Relaxed structures from a DFT study of Nb2F5 (Im-3m)

They can include metastable forms and reference structures, such as a clean host or a free molecule. Learned potentials proposed many of the starting structures, and made any amorphous part.

A crystal (Nb2F5), relaxed in rev-vdW-DF2:
{"group": "Im-3m", "cell": {"a": 8.229}, "sites": [["F", "6b", 0, 0, 0.5], ["F", "24h", 0, 0.2513, 0.2513], ["Nb", "12e", 0, 0, 0.2404]]}
